Relaxed structures from a DFT study of Ni on In's site in In2O3 (Ia-3)

They can include metastable forms and reference structures, such as a clean host or a free molecule. Learned potentials proposed many of the starting structures, and made any amorphous part.

A periodic cell (In63NiO96, charge +1), relaxed in HSE06:
160
Lattice="-10.1395 0 10.1395 -10.1395 0 -10.1395 0 -10.1395 -10.1395" pbc="T T T"
In -10.534 -10.099 -17.777
O -9.002 -9.029 -16.784
O -11.885 -8.844 -16.499
In -10.181 -7.638 -15.603
In -7.617 -9.799 -15.205
O -13.626 -8.957 -14.088
O -11.251 -6.644 -14.071
O -9.043 -8.576 -14.033
O -6.265 -9.023 -13.639
In -12.67 -7.608 -12.681
In -7.605 -7.604 -12.674
In -10.481 -5.066 -12.685
O -11.328 -9.018 -11.706
O -8.946 -6.186 -11.71
O -14.089 -8.573 -11.338
O -3.96 -8.564 -11.278
O -6.167 -6.633 -11.315
O -11.706 -6.259 -11.284
O -11.256 -3.499 -11.334
O -8.56 -8.942 -11.247
In -10.133 -7.603 -10.485
In -12.672 -9.796 -10.138
In -2.569 -9.746 -10.099
In -7.594 -5.41 -10.143
In -12.674 -4.724 -10.147
In -15.209 -7.608 -9.796
In -10.136 -2.524 -9.799
In -5.03 -7.571 -9.746
O -16.776 -8.951 -9.018
O -6.565 -8.945 -9.011
O -13.64 -6.263 -9.029
O -8.569 -3.875 -9.023
O -14.088 -3.503 -8.951
O -11.715 -1.139 -9.029
O -11.251 -8.569 -8.946
O -8.996 -6.636 -8.95
O -1.29 -8.395 -8.844
O -3.326 -6.365 -8.849
O -14.017 -9.029 -8.569
O -16.409 -6.191 -8.573
O -6.209 -6.18 -8.565
O -11.33 -3.925 -8.574
O -8.964 -1.097 -8.576
O -3.775 -8.85 -8.395
In -10.483 -10.138 -7.601
In -5.399 -10.113 -7.57
In -17.752 -7.61 -7.608
In -12.675 -7.604 -7.605
In -7.599 -7.599 -7.601
Ni -2.536 -7.605 -7.605
In -14.867 -5.071 -7.608
In -9.795 -5.062 -7.606
In -4.677 -5.11 -7.571
In -12.678 -2.528 -7.61
In -7.605 -2.535 -7.605
O -1.296 -6.359 -6.814
O -14.027 -1.121 -6.654
O -8.942 -9.018 -6.637
O -11.333 -6.18 -6.64
O -16.414 -3.962 -6.637
O -6.246 -3.973 -6.633
O -3.781 -6.814 -6.365
O -16.354 -8.573 -6.26
O -6.192 -8.555 -6.252
O -14.099 -6.64 -6.263
O -9.032 -3.489 -6.267
O -11.269 -1.494 -6.264
O -11.711 -8.946 -6.181
O -18.786 -6.264 -6.199
O -8.574 -6.258 -6.191
O -13.643 -3.871 -6.191
O -3.495 -3.931 -6.18
O -6.641 -1.194 -6.186
In -10.141 -7.601 -5.413
In -15.221 -2.545 -5.412
In -5.074 -2.546 -5.41
In -7.615 -9.797 -5.058
In -2.502 -5.463 -5.11
In -12.678 -5.413 -5.071
In -17.764 -4.732 -5.076
In -7.606 -4.726 -5.07
In -12.71 -0.329 -5.096
In -15.217 -7.606 -4.724
In -5.044 -7.639 -4.741
In -10.146 -2.515 -4.733
O -16.79 -6.267 -3.962
O -6.621 -6.276 -3.973
O -11.707 -3.866 -3.962
O -1.564 -3.894 -3.973
O -8.577 -1.194 -3.952
O -13.644 -8.95 -3.925
O -9.033 -8.573 -3.866
O -11.261 -6.636 -3.871
O -16.331 -3.512 -3.876
O -6.188 -3.506 -3.875
O -14.1 -1.566 -3.883
O -3.955 -1.571 -3.875
O -3.877 -6.198 -3.576
O -6.257 -9.029 -3.503
O -14.022 -6.191 -3.504
O -19.085 -3.952 -3.506
O -8.947 -3.949 -3.512
O -11.347 -1.096 -3.52
In -5.407 -5.075 -2.554
In -9.803 -10.133 -2.515
In -12.681 -7.601 -2.528
In -7.605 -7.604 -2.535
In -15.554 -5.07 -2.535
In -10.482 -5.058 -2.545
In -17.743 -2.533 -2.537
In -12.675 -2.535 -2.535
In -7.607 -2.537 -2.533
In -2.536 -2.535 -2.535
In -14.868 -0.011 -2.525
In -9.796 0 -2.534
In -4.73 -0.004 -2.524
O -8.954 -6.18 -1.566
O -14.003 -3.973 -1.55
O -3.873 -3.962 -1.58
O -16.403 -1.121 -1.558
O -6.265 -1.117 -1.564
O -11.334 -9.011 -1.494
O -6.178 -6.636 -1.204
O -11.249 -3.503 -1.186
O -19.162 -1.563 -1.194
O -9.019 -1.557 -1.193
O -8.59 -8.933 -1.096
O -11.724 -6.252 -1.121
O -16.773 -3.875 -1.117
O -6.628 -3.876 -1.121
O -13.643 -1.204 -1.108
O -3.507 -1.176 -1.097
In -10.166 -7.57 -0.329
In -15.204 -2.555 -0.337
In -5.07 -2.535 -0.344
In -7.595 -5.411 -0.011
In -12.64 -4.741 0.026
In -17.744 -0.344 0
In -7.586 -0.337 0.006
In -10.129 -2.525 0.342
O -8.574 -3.883 1.11
O -11.707 -1.198 1.121
O -9.019 -6.654 1.183
O -14.081 -3.576 1.194
O -16.318 -1.58 1.198
O -6.167 -1.55 1.206
O -11.323 -3.948 1.584
O -8.937 -1.108 1.567
In -9.811 -5.096 2.5
In -12.672 -2.542 2.54
In -7.605 -2.535 2.535
In -15.556 -0.007 2.536
O -14.02 -1.144 3.504
O -9.044 -3.519 3.863
O -11.262 -1.566 3.882
O -6.637 -1.186 3.96
In -12.676 -0.345 5.077
In -10.14 -2.534 5.414
O -8.583 -1.193 6.191
O -11.338 -1.108 6.65

A periodic cell (In63NiO96, net moment 1 μB), relaxed in HSE06:
160
Lattice="-10.1395 0 10.1395 -10.1395 0 -10.1395 0 -10.1395 -10.1395" pbc="T T T"
In -10.537 -10.076 -17.777
O -8.988 -9.015 -16.786
O -11.847 -8.834 -16.466
In -10.168 -7.591 -15.6
In -7.623 -9.792 -15.216
O -13.63 -8.951 -14.083
O -9.039 -8.566 -14.039
O -11.241 -6.648 -14.011
O -6.27 -9.026 -13.648
In -9.803 -10.131 -12.685
In -12.671 -7.599 -12.675
In -7.605 -7.605 -12.674
In -10.478 -5.067 -12.673
O -11.336 -9.02 -11.701
O -8.941 -6.183 -11.701
O -8.577 -8.944 -11.265
O -14.091 -8.571 -11.334
O -3.97 -8.561 -11.338
O -6.171 -6.643 -11.309
O -11.706 -6.258 -11.256
O -11.254 -3.496 -11.327
In -10.136 -7.602 -10.483
In -12.673 -9.796 -10.137
In -2.593 -9.758 -10.1
In -7.588 -5.417 -10.132
In -12.672 -4.717 -10.139
In -15.207 -7.602 -9.797
In -10.138 -2.517 -9.791
In -5.043 -7.618 -9.748
O -16.77 -8.948 -9.021
O -6.659 -8.946 -9.018
O -13.638 -6.26 -9.025
O -8.569 -3.873 -9.023
O -14.088 -3.495 -8.951
O -11.707 -1.152 -9.033
O -11.25 -8.571 -8.943
O -1.279 -8.425 -8.861
O -9.013 -6.629 -8.944
O -3.364 -6.376 -8.882
O -14.015 -9.025 -8.57
O -16.399 -6.183 -8.582
O -6.223 -6.194 -8.562
O -11.331 -3.928 -8.566
O -8.96 -1.091 -8.57
O -3.893 -9.014 -8.544
In -5.414 -10.132 -7.605
In -17.74 -7.602 -7.607
In -12.675 -7.605 -7.604
In -7.61 -7.607 -7.602
Ni -2.536 -7.604 -7.604
In -14.862 -5.064 -7.608
In -9.797 -5.063 -7.605
In -4.674 -5.133 -7.571
In -12.675 -2.516 -7.607
In -7.605 -2.535 -7.604
O -1.178 -6.195 -6.664
O -8.951 -9.026 -6.627
O -11.335 -6.184 -6.639
O -16.397 -3.952 -6.635
O -6.251 -3.979 -6.638
O -14.024 -1.126 -6.636
O -16.337 -8.58 -6.264
O -6.192 -8.561 -6.259
O -3.792 -6.784 -6.348
O -14.1 -6.638 -6.265
O -9.033 -3.493 -6.267
O -11.259 -1.495 -6.267
O -11.712 -8.95 -6.184
O -18.691 -6.263 -6.191
O -8.58 -6.261 -6.188
O -13.633 -3.873 -6.192
O -3.504 -3.917 -6.176
O -6.642 -1.197 -6.186
In -10.143 -7.607 -5.411
In -5.073 -2.552 -5.418
In -15.209 -2.536 -5.41
In -7.606 -9.795 -5.061
In -2.479 -5.451 -5.109
In -12.677 -5.413 -5.071
In -17.74 -4.726 -5.068
In -7.606 -4.728 -5.073
In -12.696 -0.306 -5.104
In -5.034 -7.626 -4.757
In -15.214 -7.607 -4.725
In -10.149 -2.514 -4.735
O -13.645 -8.951 -3.952
O -6.622 -6.275 -3.975
O -11.706 -3.867 -3.963
O -1.559 -3.881 -3.956
O -8.58 -1.191 -3.958
O -9.03 -8.573 -3.864
O -11.259 -6.638 -3.874
O -16.773 -6.265 -3.944
O -16.319 -3.508 -3.871
O -6.19 -3.505 -3.878
O -14.094 -1.561 -3.877
O -3.956 -1.573 -3.881
O -3.872 -6.19 -3.563
O -6.255 -9.024 -3.505
O -14.015 -6.189 -3.507
O -19.078 -3.954 -3.498
O -8.949 -3.95 -3.513
O -11.347 -1.096 -3.521
In -5.407 -5.077 -2.556
In -9.804 -10.132 -2.513
In -12.679 -7.61 -2.533
In -7.605 -7.605 -2.535
In -15.547 -5.078 -2.524
In -10.485 -5.063 -2.54
In -17.739 -2.534 -2.532
In -12.675 -2.535 -2.535
In -7.612 -2.536 -2.537
In -2.536 -2.535 -2.535
In -14.866 -0.007 -2.529
In -4.732 -0.003 -2.536
O -8.956 -6.185 -1.565
O -3.875 -3.964 -1.576
O -16.401 -1.119 -1.556
O -6.273 -1.116 -1.571
O -11.338 -9.019 -1.506
O -14.003 -3.974 -1.549
O -6.181 -6.636 -1.205
O -11.256 -3.508 -1.193
O -19.16 -1.564 -1.192
O -9.032 -1.562 -1.199
O -8.589 -8.934 -1.094
O -11.72 -6.258 -1.125
O -16.771 -3.878 -1.112
O -6.635 -3.879 -1.125
O -13.644 -1.203 -1.106
O -3.512 -1.188 -1.113
In -5.075 -2.536 -0.351
In -10.177 -7.583 -0.312
In -15.201 -2.555 -0.334
In -7.605 -5.414 -0.009
In -12.654 -4.763 0.035
In -17.745 -0.342 0.004
In -7.61 -0.343 -0.002
In -10.141 -2.534 0.341
O -8.574 -3.882 1.116
O -11.717 -1.196 1.123
O -9.018 -6.648 1.189
O -14.091 -3.575 1.198
O -16.318 -1.577 1.197
O -6.191 -1.568 1.19
O -11.326 -3.943 1.567
O -8.953 -1.118 1.566
In -9.797 -5.077 2.536
In -12.675 -2.554 2.538
In -7.605 -2.535 2.535
In -15.553 -0.006 2.536
In -10.488 -0.005 2.539
O -14.019 -1.141 3.497
O -9.019 -3.501 3.88
O -11.262 -1.575 3.882
O -6.637 -1.187 3.955
In -12.678 -0.352 5.07
In -10.136 -2.534 5.421
O -8.576 -1.19 6.196
O -11.336 -1.106 6.646

A periodic cell (In63NiO96, charge -1, net moment 2 μB), relaxed in HSE06:
160
Lattice="-10.1395 0 10.1395 -10.1395 0 -10.1395 0 -10.1395 -10.1395" pbc="T T T"
In -10.524 -10.094 -17.759
O -8.94 -9.028 -16.785
O -11.731 -8.936 -16.352
In -10.185 -7.62 -15.592
In -7.615 -9.79 -15.214
O -13.646 -8.948 -14.081
O -9.032 -8.569 -14.026
O -11.252 -6.646 -14.009
O -6.265 -9.026 -13.643
In -9.797 -10.134 -12.682
In -4.721 -10.134 -12.664
In -12.678 -7.601 -12.677
In -7.605 -7.605 -12.674
In -10.49 -5.075 -12.684
O -11.336 -9.023 -11.704
O -8.945 -6.183 -11.705
O -8.577 -8.946 -11.258
O -14.095 -8.572 -11.328
O -3.959 -8.563 -11.339
O -6.179 -6.64 -11.323
O -11.707 -6.263 -11.251
O -11.254 -3.503 -11.334
In -10.14 -7.602 -10.486
In -12.676 -9.793 -10.141
In -2.551 -9.756 -10.094
In -7.596 -5.419 -10.134
In -12.673 -4.723 -10.139
In -15.212 -7.604 -9.793
In -5.026 -7.589 -9.756
In -10.145 -2.525 -9.79
O -16.775 -8.944 -9.023
O -6.64 -8.942 -9.026
O -13.641 -6.264 -9.024
O -3.48 -6.273 -8.996
O -8.574 -3.875 -9.025
O -11.717 -1.2 -9.028
O -11.256 -8.57 -8.945
O -1.144 -8.549 -8.936
O -9.029 -6.637 -8.946
O -14.094 -3.505 -8.944
O -14.016 -9.024 -8.57
O -16.399 -6.184 -8.572
O -6.27 -6.181 -8.563
O -11.334 -3.958 -8.572
O -8.957 -1.108 -8.569
O -3.867 -8.997 -8.548
In -5.388 -10.118 -7.61
In -17.748 -7.602 -7.6
In -12.675 -7.605 -7.604
In -7.603 -7.607 -7.608
Ni -2.536 -7.605 -7.604
In -14.864 -5.068 -7.603
In -9.793 -5.07 -7.607
In -4.687 -5.115 -7.589
In -12.671 -2.532 -7.601
In -7.605 -2.535 -7.604
O -1.204 -6.212 -6.66
O -8.952 -9.025 -6.637
O -11.334 -6.185 -6.639
O -16.403 -3.954 -6.634
O -6.254 -3.961 -6.64
O -14.019 -1.128 -6.634
O -16.321 -8.572 -6.263
O -6.198 -8.575 -6.261
O -3.928 -6.66 -6.273
O -14.094 -6.639 -6.263
O -9.021 -3.507 -6.263
O -11.253 -1.569 -6.267
O -11.709 -8.945 -6.185
O -18.71 -6.267 -6.183
O -8.575 -6.265 -6.186
O -13.642 -3.881 -6.184
O -3.494 -3.87 -6.181
O -6.637 -1.195 -6.183
In -10.139 -7.606 -5.415
In -15.209 -2.531 -5.413
In -5.065 -2.545 -5.419
In -7.602 -9.796 -5.07
In -2.52 -5.453 -5.114
In -12.674 -5.416 -5.068
In -17.749 -4.73 -5.072
In -7.597 -4.727 -5.075
In -12.67 -0.318 -5.091
In -5.049 -7.599 -4.752
In -15.21 -7.607 -4.722
In -10.143 -2.531 -4.73
O -13.643 -8.946 -3.958
O -16.773 -6.263 -3.951
O -6.635 -6.264 -3.957
O -11.705 -3.877 -3.954
O -1.571 -3.886 -3.961
O -8.573 -1.195 -3.956
O -9.025 -8.574 -3.877
O -11.255 -6.637 -3.881
O -16.325 -3.506 -3.875
O -6.184 -3.502 -3.874
O -14.091 -1.564 -3.878
O -3.957 -1.566 -3.875
O -6.262 -9.02 -3.506
O -14.015 -6.186 -3.505
O -3.873 -6.183 -3.5
O -19.085 -3.956 -3.502
O -8.946 -3.954 -3.505
O -11.335 -1.113 -3.505
In -9.801 -10.137 -2.531
In -12.672 -7.608 -2.532
In -7.605 -7.605 -2.535
In -15.553 -5.075 -2.526
In -10.484 -5.07 -2.531
In -5.41 -5.072 -2.539
In -17.745 -2.535 -2.535
In -12.675 -2.535 -2.535
In -7.605 -2.535 -2.535
In -2.536 -2.535 -2.535
In -14.867 0.001 -2.538
O -11.338 -9.026 -1.569
O -8.949 -6.189 -1.563
O -14.015 -3.957 -1.564
O -3.877 -3.951 -1.563
O -16.404 -1.115 -1.564
O -6.266 -1.114 -1.567
O -6.186 -6.635 -1.193
O -11.26 -3.506 -1.191
O -19.166 -1.568 -1.195
O -9.025 -1.564 -1.194
O -8.575 -8.945 -1.113
O -11.704 -6.261 -1.128
O -16.778 -3.874 -1.114
O -6.634 -3.875 -1.115
O -13.645 -1.193 -1.115
O -3.5 -1.183 -1.108
In -10.161 -7.61 -0.318
In -15.207 -2.539 -0.339
In -5.065 -2.527 -0.343
In -7.609 -5.413 0.001
In -12.68 -4.752 0.022
In -17.753 -0.343 0.005
In -7.601 -0.34 0.003
In -10.141 -2.538 0.344
O -8.577 -3.878 1.12
O -11.708 -1.188 1.115
O -9.012 -6.634 1.192
O -14.097 -3.5 1.198
O -16.329 -1.563 1.194
O -6.184 -1.564 1.195
O -11.332 -3.942 1.564
O -8.948 -1.115 1.565
In -9.822 -5.091 2.54
In -12.679 -2.538 2.532
In -7.605 -2.535 2.535
In -15.557 0 2.537
In -10.486 -0.001 2.534
O -14.017 -1.111 3.503
O -9.027 -3.505 3.875
O -11.257 -1.565 3.874
O -6.634 -1.191 3.95
In -12.677 -0.347 5.07
In -10.146 -2.543 5.413
O -8.576 -1.194 6.186
O -11.334 -1.119 6.633

A periodic cell (In63NiO96, charge +1), relaxed in DD-r2SCAN (23.2% exact exchange):
160
Lattice="-10.079 0 10.079 -10.079 0 -10.079 0 -10.079 -10.079" pbc="T T T"
In -10.47 -10.037 -17.672
O -8.946 -8.978 -16.682
O -11.818 -8.79 -16.398
In -10.122 -7.595 -15.507
In -7.572 -9.742 -15.114
O -13.544 -8.9 -14.005
O -11.182 -6.605 -13.984
O -8.993 -8.525 -13.946
O -6.231 -8.974 -13.556
In -12.595 -7.561 -12.604
In -7.56 -7.56 -12.598
In -10.418 -5.036 -12.609
O -11.264 -8.966 -11.635
O -8.89 -6.146 -11.64
O -14.008 -8.521 -11.271
O -11.186 -3.478 -11.268
O -8.509 -8.886 -11.176
O -3.939 -8.514 -11.212
O -6.127 -6.595 -11.25
O -11.636 -6.224 -11.213
In -10.073 -7.558 -10.421
In -12.596 -9.738 -10.077
In -7.549 -5.377 -10.082
In -12.598 -4.697 -10.085
In -2.556 -9.69 -10.036
In -15.119 -7.563 -9.737
In -4.999 -7.525 -9.688
In -10.076 -2.509 -9.741
O -16.677 -8.896 -8.965
O -6.525 -8.89 -8.961
O -13.558 -6.228 -8.977
O -8.518 -3.85 -8.972
O -11.645 -1.134 -8.976
O -11.181 -8.518 -8.89
O -8.945 -6.596 -8.894
O -14.006 -3.483 -8.894
O -1.281 -8.341 -8.788
O -3.302 -6.33 -8.798
O -13.931 -8.978 -8.516
O -16.313 -6.151 -8.52
O -6.174 -6.142 -8.513
O -11.264 -3.905 -8.522
O -8.909 -1.087 -8.523
O -3.751 -8.799 -8.34
In -17.646 -7.564 -7.56
In -12.6 -7.56 -7.558
In -7.554 -7.555 -7.557
Ni -2.521 -7.56 -7.558
In -14.779 -5.041 -7.562
In -9.737 -5.033 -7.56
In -12.601 -2.514 -7.563
In -7.56 -2.52 -7.558
In -5.365 -10.053 -7.525
In -4.651 -5.082 -7.523
O -1.291 -6.32 -6.777
O -8.887 -8.968 -6.597
O -11.268 -6.141 -6.6
O -6.212 -3.953 -6.593
O -16.318 -3.942 -6.597
O -13.94 -1.113 -6.614
O -3.761 -6.778 -6.328
O -16.254 -8.523 -6.223
O -6.153 -8.504 -6.218
O -14.018 -6.602 -6.227
O -18.675 -6.229 -6.156
O -8.523 -6.223 -6.152
O -13.561 -3.847 -6.15
O -8.982 -3.469 -6.231
O -11.197 -1.485 -6.228
O -11.642 -8.891 -6.14
O -3.476 -3.906 -6.14
O -6.602 -1.19 -6.144
In -10.081 -7.556 -5.379
In -15.13 -2.53 -5.379
In -5.044 -2.532 -5.376
In -2.486 -5.43 -5.08
In -12.633 -0.325 -5.065
In -7.57 -9.739 -5.028
In -12.603 -5.381 -5.039
In -17.659 -4.706 -5.045
In -7.562 -4.699 -5.039
In -15.126 -7.562 -4.696
In -5.014 -7.593 -4.714
In -10.086 -2.501 -4.705
O -6.582 -6.242 -3.953
O -1.556 -3.868 -3.952
O -13.563 -8.896 -3.904
O -16.69 -6.233 -3.94
O -11.638 -3.841 -3.94
O -16.231 -3.491 -3.851
O -14.019 -1.557 -3.858
O -8.526 -1.19 -3.93
O -8.982 -8.521 -3.84
O -11.192 -6.598 -3.846
O -6.149 -3.486 -3.849
O -3.935 -1.562 -3.848
O -3.851 -6.157 -3.554
O -6.222 -8.978 -3.482
O -13.936 -6.153 -3.481
O -18.97 -3.931 -3.485
O -8.893 -3.929 -3.49
O -11.282 -1.086 -3.498
In -9.746 -10.073 -2.5
In -12.604 -7.558 -2.512
In -7.56 -7.56 -2.519
In -15.46 -5.04 -2.521
In -10.42 -5.029 -2.528
In -5.374 -5.046 -2.538
In -17.637 -2.518 -2.521
In -12.6 -2.52 -2.519
In -7.563 -2.522 -2.516
In -2.521 -2.52 -2.519
In -14.779 -0.011 -2.509
In -9.739 0 -2.517
In -4.703 -0.004 -2.507
O -8.899 -6.141 -1.556
O -3.847 -3.942 -1.57
O -6.23 -1.109 -1.553
O -11.269 -8.962 -1.483
O -13.917 -3.954 -1.54
O -16.307 -1.111 -1.548
O -6.139 -6.598 -1.198
O -11.181 -3.483 -1.18
O -19.05 -1.554 -1.188
O -8.969 -1.549 -1.187
O -8.539 -8.877 -1.085
O -11.655 -6.219 -1.111
O -16.673 -3.85 -1.108
O -6.589 -3.852 -1.11
O -13.561 -1.199 -1.097
O -3.486 -1.172 -1.086
In -10.107 -7.527 -0.324
In -15.113 -2.539 -0.333
In -5.041 -2.522 -0.34
In -7.551 -5.38 -0.009
In -12.567 -4.715 0.028
In -17.637 -0.341 0.001
In -7.541 -0.334 0.007
In -10.07 -2.511 0.341
O -8.524 -3.859 1.102
O -11.639 -1.193 1.113
O -8.968 -6.615 1.18
O -14.003 -3.556 1.191
O -16.218 -1.571 1.194
O -6.127 -1.541 1.203
O -11.259 -3.928 1.576
O -8.881 -1.099 1.559
In -9.755 -5.066 2.488
In -12.598 -2.527 2.525
In -7.56 -2.52 2.521
In -15.463 -0.007 2.523
In -10.421 0.001 2.524
O -13.936 -1.135 3.484
O -8.994 -3.499 3.839
O -11.193 -1.558 3.857
O -6.597 -1.181 3.94
In -12.602 -0.343 5.047
In -10.08 -2.518 5.381
O -8.531 -1.188 6.152
O -11.273 -1.099 6.611

A periodic cell (In63NiO96, net moment 1 μB), relaxed in DD-r2SCAN (23.2% exact exchange):
160
Lattice="-10.079 0 10.079 -10.079 0 -10.079 0 -10.079 -10.079" pbc="T T T"
In -10.47 -10.018 -17.672
O -8.931 -8.964 -16.686
O -11.773 -8.785 -16.359
In -10.108 -7.548 -15.504
In -7.577 -9.735 -15.125
O -13.549 -8.895 -14
O -8.988 -8.515 -13.952
O -11.171 -6.609 -13.924
O -6.235 -8.975 -13.565
In -9.745 -10.071 -12.608
In -12.596 -7.553 -12.598
In -7.56 -7.56 -12.598
In -10.415 -5.037 -12.597
O -11.27 -8.97 -11.631
O -8.884 -6.144 -11.63
O -14.009 -8.52 -11.267
O -3.948 -8.51 -11.272
O -11.184 -3.476 -11.262
O -8.525 -8.89 -11.194
O -6.131 -6.604 -11.244
O -11.635 -6.223 -11.185
In -10.075 -7.558 -10.419
In -12.597 -9.738 -10.076
In -7.542 -5.385 -10.071
In -12.596 -4.69 -10.078
In -2.576 -9.702 -10.04
In -15.116 -7.557 -9.738
In -5.011 -7.572 -9.691
In -10.077 -2.503 -9.733
O -16.67 -8.893 -8.969
O -6.617 -8.89 -8.967
O -13.556 -6.225 -8.973
O -8.517 -3.848 -8.972
O -11.636 -1.149 -8.981
O -11.18 -8.521 -8.887
O -8.962 -6.591 -8.889
O -14.006 -3.474 -8.895
O -1.261 -8.378 -8.81
O -3.346 -6.335 -8.837
O -13.929 -8.974 -8.517
O -3.865 -8.961 -8.491
O -6.189 -6.155 -8.51
O -16.303 -6.144 -8.529
O -11.265 -3.909 -8.515
O -8.903 -1.083 -8.518
In -5.379 -10.071 -7.559
In -17.634 -7.558 -7.561
In -12.599 -7.56 -7.558
In -7.564 -7.562 -7.556
Ni -2.52 -7.56 -7.558
In -14.774 -5.034 -7.562
In -9.739 -5.034 -7.56
In -12.599 -2.501 -7.561
In -7.56 -2.52 -7.558
In -4.649 -5.102 -7.524
O -8.896 -8.976 -6.588
O -1.175 -6.158 -6.625
O -11.269 -6.145 -6.599
O -6.216 -3.958 -6.599
O -16.302 -3.932 -6.595
O -13.938 -1.117 -6.596
O -3.779 -6.742 -6.307
O -16.236 -8.529 -6.228
O -6.153 -8.511 -6.223
O -14.018 -6.599 -6.23
O -13.551 -3.848 -6.152
O -8.981 -3.473 -6.231
O -11.187 -1.488 -6.232
O -11.642 -8.895 -6.144
O -18.581 -6.229 -6.15
O -8.528 -6.227 -6.147
O -3.483 -3.891 -6.136
O -6.602 -1.193 -6.145
In -10.082 -7.562 -5.378
In -15.118 -2.521 -5.377
In -5.042 -2.537 -5.384
In -2.465 -5.417 -5.077
In -12.619 -0.305 -5.071
In -7.56 -9.738 -5.03
In -12.601 -5.381 -5.041
In -17.634 -4.7 -5.037
In -7.561 -4.701 -5.041
In -15.123 -7.562 -4.697
In -5.005 -7.58 -4.727
In -10.088 -2.501 -4.707
O -6.583 -6.24 -3.953
O -13.563 -8.896 -3.931
O -16.673 -6.23 -3.923
O -1.55 -3.857 -3.935
O -11.636 -3.842 -3.942
O -6.151 -3.485 -3.852
O -14.012 -1.553 -3.851
O -3.936 -1.565 -3.855
O -8.528 -1.187 -3.936
O -8.979 -8.522 -3.839
O -11.189 -6.6 -3.849
O -16.218 -3.487 -3.845
O -6.22 -8.973 -3.483
O -13.928 -6.15 -3.486
O -3.847 -6.149 -3.539
O -18.962 -3.933 -3.477
O -8.894 -3.93 -3.491
O -11.282 -1.087 -3.499
In -9.745 -10.073 -2.499
In -12.602 -7.567 -2.518
In -7.56 -7.56 -2.519
In -15.454 -5.048 -2.509
In -10.422 -5.034 -2.525
In -5.374 -5.047 -2.539
In -17.632 -2.519 -2.516
In -12.599 -2.52 -2.519
In -7.566 -2.521 -2.522
In -2.52 -2.52 -2.519
In -14.777 -0.007 -2.513
In -4.705 -0.003 -2.52
O -8.9 -6.146 -1.555
O -3.849 -3.943 -1.565
O -6.237 -1.107 -1.561
O -11.273 -8.971 -1.499
O -13.917 -3.953 -1.539
O -16.304 -1.11 -1.547
O -6.141 -6.597 -1.199
O -11.186 -3.488 -1.187
O -19.048 -1.556 -1.186
O -8.981 -1.553 -1.193
O -8.537 -8.879 -1.084
O -11.65 -6.224 -1.116
O -16.67 -3.853 -1.102
O -6.595 -3.855 -1.115
O -13.562 -1.198 -1.096
O -3.49 -1.184 -1.103
In -10.114 -7.54 -0.31
In -15.11 -2.54 -0.33
In -5.044 -2.521 -0.347
In -7.559 -5.381 -0.007
In -12.579 -4.735 0.034
In -17.637 -0.34 0.004
In -7.564 -0.341 -0.001
In -10.08 -2.519 0.339
O -8.522 -3.857 1.107
O -11.647 -1.192 1.114
O -8.966 -6.608 1.185
O -14.011 -3.552 1.194
O -16.217 -1.568 1.193
O -6.15 -1.559 1.186
O -11.261 -3.924 1.558
O -8.897 -1.109 1.558
In -9.74 -5.048 2.521
In -12.6 -2.539 2.523
In -7.56 -2.52 2.521
In -15.459 -0.006 2.522
In -10.425 -0.006 2.525
O -13.933 -1.132 3.477
O -8.969 -3.481 3.855
O -11.192 -1.566 3.857
O -6.597 -1.183 3.935
In -12.602 -0.35 5.04
In -10.075 -2.52 5.388
O -8.524 -1.186 6.156
O -11.27 -1.097 6.606
